Relaxed surfaces of CsGe7P15 (R3m)

Miller indices refer to the conventional cell with roughly a = 14.0 Å, c = 8.6 Å. A slab's termination, or an adsorbate's site, needn't be the most stable one. Unless it was free, the lattice is the bulk crystal's, which may come from another functional.

A (11-20) slab (2 Cs, 14 Ge and 30 P atoms), relaxed in r2SCAN+rVV10 with the first 18 atoms held:
46
Lattice="8.5963 0 0 2.8654 8.1574 0 0 0 30.442" pbc="T T F"
P 4.413 0.312 13.591
Cs 5.652 4.079 13.591
Ge 9.519 4.079 13.591
P 2.428 6.023 13.591
P 5.087 7.846 13.591
P 7.691 6.922 15.187
P 7.691 1.274 15.255
P 2.428 3.107 15.274
Ge 10.028 7.153 15.347
Ge 1.432 1.02 15.375
P 5.087 2.195 16.853
P 7.691 4.04 16.851
P 4.413 5.962 16.853
Ge 1.432 4.063 17.131
Ge 7.163 8.141 17.114
P 7.279 1.884 17.393
P 2.222 6.274 17.392
P 4.825 8.119 17.395
P 4.787 5.245 8.028
Ge 3.872 3.005 8.31
P 8.443 6.964 8.562
Ge 6.894 5.236 8.969
P 10.333 6.353 9.623
P 5.017 8.149 9.693
P 7.249 1.781 9.78
Ge 1.81 3.937 9.781
P 4.917 5.974 10.146
Ge 4.426 0.112 10.175
P 5.128 2.31 10.348
P 8.076 3.757 10.272
Ge 1.501 1.004 11.73
Ge 9.972 7.095 11.819
P 7.746 1.178 11.891
P 2.426 3.142 11.934
P 7.662 6.933 12.062
P 2.013 2.654 18.812
Ge 4.306 3.071 18.886
Ge 7.218 5.036 18.956
P 4.849 5.341 19.012
P 8.03 7.255 19.083
Cs 8.337 0.138 20.513
P 1.418 3.73 20.568
Ge 6.394 8.078 20.609
P 7.927 3.925 20.923
P 4.428 2.101 21.015
P 2.784 3.121 22.085

A (11-20) slab (2 Cs, 14 Ge and 30 P atoms), relaxed in r2SCAN+rVV10 with the first 18 atoms held:
46
Lattice="8.5963 0 0 2.8654 8.1574 0 0 0 30.442" pbc="T T F"
P 4.413 0.312 13.591
Cs 5.652 4.079 13.591
Ge 9.519 4.079 13.591
P 2.428 6.023 13.591
P 5.087 7.846 13.591
P 7.691 6.922 15.187
P 7.691 1.274 15.255
P 2.428 3.107 15.274
Ge 10.028 7.153 15.347
Ge 1.432 1.02 15.375
P 5.087 2.195 16.853
P 7.691 4.04 16.851
P 4.413 5.962 16.853
Ge 1.432 4.063 17.131
Ge 7.163 8.141 17.114
P 7.279 1.884 17.393
P 2.222 6.274 17.392
P 4.825 8.119 17.395
P 4.798 5.232 8.021
Ge 3.874 2.998 8.317
P 8.459 6.962 8.563
Ge 6.903 5.236 8.963
P 10.342 6.353 9.632
P 5.02 8.151 9.681
P 7.252 1.774 9.776
Ge 1.824 3.938 9.785
P 4.929 5.969 10.137
Ge 4.431 0.109 10.17
P 8.095 3.748 10.239
P 5.138 2.31 10.341
Ge 1.504 1.004 11.727
Ge 9.97 7.102 11.825
P 7.747 1.188 11.894
P 2.433 3.14 11.943
P 7.659 6.93 12.062
P 2.001 2.624 18.787
Ge 4.294 3.058 18.886
Ge 7.217 5.039 18.95
P 4.837 5.332 19.014
P 8.02 7.25 19.089
Cs 8.299 0.119 20.523
Ge 6.316 8.087 20.542
P 1.408 3.607 20.59
P 4.438 2.078 21.008
P 7.967 3.991 20.959
P 2.821 3.125 22.085

A (01-12) slab (3 Cs, 21 Ge and 45 P atoms), relaxed in r2SCAN+rVV10 with the first 27 atoms held:
69
Lattice="8.646 0 0 0 14.129 0 0 0 28.2888" pbc="T T F"
P 7.744 5.401 11.988
P 7.744 8.728 11.988
Ge 1.423 5.308 12.245
Ge 1.423 8.821 12.245
Ge 4.492 7.065 12.784
Cs 0.026 0 13.19
P 3.991 0 13.27
P 1.991 3.263 13.282
Ge 4.338 3.524 13.269
Ge 4.338 10.605 13.269
P 1.991 10.866 13.282
P 2.159 7.065 13.56
P 5.314 1.597 14.172
P 5.314 12.532 14.172
Ge 7.209 5.28 14.278
Ge 7.209 8.849 14.278
P 4.91 5.381 14.527
P 4.91 8.748 14.527
P 8.033 3.261 15.127
P 8.033 10.868 15.127
P 1.558 3.802 15.453
P 8.203 7.065 15.464
P 1.558 10.327 15.453
P 1.996 1.664 16.044
P 1.996 12.465 16.044
Ge 4.321 1.757 16.3
Ge 4.321 12.373 16.3
Ge 6.641 1.801 8.22
Ge 6.641 12.328 8.22
Ge 1.39 3.547 8.578
Ge 1.39 10.582 8.578
P 1.927 7.065 8.98
Ge 1.343 0 9.333
P 7.707 3.717 9.252
Cs 5.831 7.065 9.266
P 7.707 10.412 9.252
P 7.727 0 9.392
Ge 4.668 1.736 10.004
Ge 4.668 12.393 10.004
P 2.23 5.292 10.056
P 2.23 8.837 10.056
P 2.293 1.914 10.151
P 2.293 12.216 10.151
P 5.162 3.773 11.1
P 5.162 10.356 11.1
P 7.334 3.291 11.39
P 7.334 10.838 11.39
P 5.315 0 11.466
P 5.089 3.781 17.016
P 5.089 10.348 17.016
P 6.65 7.065 17.166
Cs 2.856 7.065 17.297
Ge 7.373 0 17.41
Ge 7.375 3.495 17.385
Ge 7.375 10.634 17.385
P 4.766 0 17.796
Ge 1.736 1.878 18.373
Ge 1.736 12.251 18.373
P 7.511 5.516 18.599
P 7.511 8.613 18.599
P 8.058 1.802 18.876
P 8.058 12.327 18.876
P 4.48 3.959 19.049
P 4.48 10.17 19.049
P 2.961 0 19.228
P 2.445 3.814 19.533
P 2.445 10.315 19.533
P 5.795 5.323 19.997
P 5.795 8.806 19.997

A (10-11) slab (4 Cs, 28 Ge and 60 P atoms), relaxed in r2SCAN+rVV10 with the first 36 atoms held:
92
Lattice="9.9693 0 0 0 14.129 0 0 0 30.4479" pbc="T T F"
Cs 5.073 0 13.578
P 1.606 1.664 13.634
P 7.326 3.262 13.647
P 2.342 3.802 13.647
P 6.591 5.401 13.634
Cs 0.089 7.065 13.578
P 6.591 8.728 13.634
P 2.342 10.327 13.647
P 7.326 10.867 13.647
P 1.606 12.465 13.634
P 3.869 3.261 15.224
P 8.854 3.804 15.224
P 8.854 10.325 15.224
P 3.869 10.868 15.224
P 8.48 0 15.282
P 3.496 7.065 15.282
Ge 0.055 1.784 15.401
Ge 5.04 5.28 15.401
Ge 5.04 8.849 15.401
Ge 0.055 12.345 15.401
Ge 2.85 0 16.743
Ge 7.834 7.065 16.743
P 6.227 1.597 16.881
P 1.243 5.468 16.881
P 1.243 8.661 16.881
P 6.227 12.532 16.881
Ge 2.544 3.541 17.15
Ge 7.529 3.524 17.15
Ge 2.544 10.588 17.15
Ge 7.529 10.605 17.15
P 7.73 0 17.433
P 1.189 1.684 17.415
P 6.174 5.381 17.415
P 2.746 7.065 17.433
P 6.174 8.748 17.415
P 1.189 12.445 17.415
Ge 5.272 1.824 7.856
Ge 5.272 12.305 7.856
P 8.296 7.065 8.126
P 3.619 0 8.22
Ge 9.554 4.931 8.336
Ge 9.554 9.198 8.336
P 4.294 4.101 8.471
P 4.294 10.028 8.471
P 1.294 1.659 9.727
P 1.294 12.47 9.727
P 5.802 5.09 9.82
Ge 2.513 7.065 9.813
P 6.937 7.065 9.788
P 5.802 9.039 9.82
P 6.49 1.833 9.89
Ge 7.818 3.756 9.915
Ge 7.818 10.373 9.915
P 6.49 12.296 9.89
Ge 7.806 0 10.002
Ge 2.614 3.604 10.08
Ge 2.614 10.525 10.08
P 2.739 0 10.261
P 1.015 5.284 10.273
P 1.015 8.845 10.273
Ge 0.162 1.867 11.808
Ge 0.162 12.262 11.808
Ge 4.918 5.275 11.985
Ge 4.918 8.854 11.985
P 8.751 0 12.096
P 3.815 3.239 12.071
P 8.835 3.854 12.067
P 3.446 7.065 12.096
P 8.835 10.275 12.067
P 3.815 10.89 12.071
P 9.118 3.191 18.741
P 9.118 10.938 18.741
Ge 0.093 5.335 18.947
Ge 0.093 8.794 18.947
Ge 5.161 1.806 19.022
Ge 5.161 12.323 19.022
P 3.684 0 19.14
P 8.504 7.065 19.11
P 3.722 3.712 19.185
P 3.722 10.417 19.185
P 2.15 2.867 20.448
P 2.15 11.262 20.448
Cs 4.941 7.065 20.491
Cs 9.948 0 20.555
P 8.013 3.28 20.569
P 8.013 10.849 20.569
P 6.497 1.902 20.988
P 1.128 4.744 20.988
P 1.128 9.385 20.988
P 6.497 12.227 20.988
P 9.305 4.021 22.078
P 9.305 10.108 22.078

A (10-10) slab (3 Cs, 21 Ge and 45 P atoms), relaxed in r2SCAN+rVV10 with the first 23 atoms held:
69
Lattice="8.5963 0 0 0 14.129 0 0 0 28.0068" pbc="T T F"
P 4.825 5.401 12.269
P 4.825 8.728 12.269
Ge 7.163 5.28 12.523
Ge 7.163 8.849 12.523
P 1.548 7.065 13.231
Ge 0.923 0 13.543
Cs 5.652 0 13.543
P 7.691 3.261 13.582
Ge 1.432 3.541 13.559
Ge 1.432 10.588 13.559
P 7.691 10.868 13.582
P 7.953 7.065 13.854
P 2.428 1.684 14.515
Ge 4.297 5.308 14.547
Ge 4.297 8.821 14.547
P 2.428 12.445 14.515
P 1.96 5.468 14.778
P 1.96 8.661 14.778
P 5.087 3.263 15.427
P 5.087 10.866 15.427
P 7.279 3.802 15.738
P 5.294 7.065 15.677
P 7.279 10.327 15.738
P 2.087 1.128 8.277
P 2.087 13.001 8.277
Ge 4.314 1.774 8.509
Ge 4.314 12.356 8.509
Ge 7.257 3.465 9.01
Ge 7.257 10.664 9.01
Ge 7.524 7.065 9.069
P 7.507 0 9.222
P 5.33 0 9.471
P 4.884 3.784 9.5
P 4.884 10.345 9.5
Cs 2.811 7.065 9.662
P 8.029 5.258 10.391
P 8.029 8.871 10.391
Ge 1.475 1.677 10.525
Ge 1.475 12.452 10.525
P 7.729 1.712 10.644
P 7.729 12.417 10.644
P 2.249 3.762 11.33
P 2.249 10.367 11.33
P 4.429 3.261 11.641
P 4.429 10.868 11.641
P 2.484 0 11.734
P 7.645 1.69 16.291
P 7.645 12.439 16.291
Ge 1.361 1.806 16.554
Ge 1.361 12.323 16.554
P 4.399 0 17.618
P 2.077 3.763 17.574
Cs 8.541 7.065 17.59
P 2.077 10.366 17.574
Ge 4.425 3.541 17.713
Ge 4.425 10.588 17.713
Ge 4.749 7.065 17.929
P 1.817 0 17.997
Ge 7.289 1.783 18.586
Ge 7.289 12.346 18.586
P 4.948 1.616 19.004
P 4.948 12.513 19.004
P 5.252 5.204 19.072
P 5.252 8.925 19.072
P 8.558 0 19.45
P 1.289 4.182 19.542
P 1.289 9.948 19.542
P 7.922 3.66 19.865
P 7.922 10.469 19.865

A (10-10) slab (3 Cs, 21 Ge and 45 P atoms), relaxed in r2SCAN+rVV10 with the first 23 atoms held:
69
Lattice="8.5963 0 0 0 14.129 0 0 0 28.0068" pbc="T T F"
P 4.825 5.401 12.269
P 4.825 8.728 12.269
Ge 7.163 5.28 12.523
Ge 7.163 8.849 12.523
P 1.548 7.065 13.231
Ge 0.923 0 13.543
Cs 5.652 0 13.543
P 7.691 3.261 13.582
Ge 1.432 3.541 13.559
Ge 1.432 10.588 13.559
P 7.691 10.868 13.582
P 7.953 7.065 13.854
P 2.428 1.684 14.515
Ge 4.297 5.308 14.547
Ge 4.297 8.821 14.547
P 2.428 12.445 14.515
P 1.96 5.468 14.778
P 1.96 8.661 14.778
P 5.087 3.263 15.427
P 5.087 10.866 15.427
P 7.279 3.802 15.738
P 5.294 7.065 15.677
P 7.279 10.327 15.738
P 2.083 1.129 8.274
P 2.083 13 8.274
Ge 4.325 1.783 8.453
Ge 4.325 12.346 8.453
Ge 7.248 3.457 9.021
Ge 7.248 10.672 9.021
Ge 7.513 7.065 9.078
P 7.488 0 9.26
P 5.303 0 9.449
P 4.878 3.774 9.507
P 4.878 10.356 9.507
Cs 2.814 7.065 9.647
P 8.031 5.256 10.393
P 8.031 8.873 10.393
Ge 1.478 1.673 10.516
Ge 1.478 12.456 10.516
P 7.732 1.719 10.668
P 7.732 12.41 10.668
P 2.251 3.758 11.332
P 2.251 10.371 11.332
P 4.428 3.259 11.646
P 4.428 10.87 11.646
P 2.488 0 11.736
P 7.645 1.689 16.296
P 7.645 12.44 16.296
Ge 1.361 1.835 16.542
Ge 1.361 12.294 16.542
P 2.074 3.778 17.588
Cs 8.538 7.065 17.594
P 2.074 10.351 17.588
P 4.308 0 17.699
Ge 4.425 3.55 17.716
Ge 4.425 10.579 17.716
Ge 4.744 7.065 17.927
P 1.814 0 17.955
Ge 7.289 1.782 18.591
Ge 7.289 12.347 18.591
P 4.942 1.638 19.037
P 4.942 12.491 19.037
P 5.255 5.208 19.075
P 5.255 8.921 19.075
P 8.595 0 19.455
P 1.281 4.168 19.56
P 1.281 9.961 19.56
P 7.905 3.657 19.872
P 7.905 10.472 19.872

A (11-20) slab (4 Cs, 28 Ge and 60 P atoms), relaxed in r2SCAN+rVV10:
92
Lattice="8.5963 0 0 -2.8654 16.3148 0 0 0 30.509" pbc="T T F"
P 2.5 6.117 8.194
Cs 5.502 3.985 8.434
P 5.664 7.735 8.422
P -1.178 8.985 8.373
Ge 0.888 4.493 8.517
Ge 1.342 0.731 9.528
P 2.098 9.628 9.491
P -0.935 7.233 9.591
Ge 4.479 14.968 9.681
P 7.561 1.061 9.835
P 2.229 2.963 9.773
Ge 1.566 7.296 9.829
Ge 4.432 9.129 9.942
P 2.036 14.427 10.045
P 5.89 11.052 10.064
P 5.035 2.03 11.405
P 7.618 4.009 11.427
P 4.324 5.91 11.449
P -1.071 10.364 11.441
P 1.335 10.537 11.35
P 2.184 12.66 11.382
P -1.283 14.126 11.464
Ge 1.371 4.073 11.643
Ge 7.046 8.025 11.732
Ge 4.549 12.23 11.719
Ge 1.416 16.083 11.675
P -0.911 16.302 11.789
P 7.215 1.817 11.904
P 2.159 6.322 11.946
P 5.163 14.445 11.946
P 4.718 8.057 12.011
Ge 4.213 2.975 13.441
Ge 7.089 5.049 13.452
P 1.87 2.847 13.611
P 4.748 5.259 13.563
P -0.503 7.158 13.586
Ge -1.48 11.303 13.582
Ge 1.454 13.347 13.558
P -0.876 13.558 13.6
P 4.785 11.027 13.705
P 2.399 15.415 13.657
Ge 3.684 0.034 15.255
Cs 8.483 0.037 15.255
P 5.21 1.937 15.255
P 7.895 3.751 15.255
P 1.484 4.38 15.255
Cs 2.738 8.057 15.255
Ge 6.576 8.13 15.255
P -0.477 10.045 15.255
P 2.24 11.903 15.255
P 4.381 12.598 15.255
P 4.785 11.027 16.804
P 1.87 2.847 16.898
P 4.748 5.259 16.946
P -0.503 7.158 16.923
Ge -1.48 11.303 16.927
P -0.876 13.558 16.909
P 2.399 15.415 16.853
Ge 1.454 13.347 16.951
Ge 4.213 2.975 17.068
Ge 7.089 5.049 17.057
P 4.718 8.057 18.498
P 7.215 1.817 18.606
P 2.159 6.322 18.563
P 5.163 14.445 18.563
P -0.911 16.302 18.72
Ge 7.046 8.025 18.777
Ge 4.549 12.23 18.79
Ge 1.416 16.083 18.834
Ge 1.371 4.073 18.866
P -1.283 14.126 19.045
P 5.035 2.03 19.104
P 7.618 4.009 19.082
P 4.324 5.91 19.06
P -1.071 10.364 19.068
P 2.184 12.66 19.127
P 1.335 10.537 19.159
P 5.89 11.052 20.445
P 2.036 14.427 20.464
Ge 4.432 9.129 20.567
P 7.561 1.061 20.674
P 2.229 2.963 20.736
Ge 1.566 7.296 20.68
Ge 4.479 14.968 20.828
P -0.935 7.233 20.918
Ge 1.342 0.731 20.981
P 2.098 9.628 21.018
Ge 0.888 4.493 21.992
Cs 5.502 3.985 22.075
P 5.664 7.735 22.087
P -1.178 8.985 22.136
P 2.5 6.117 22.315
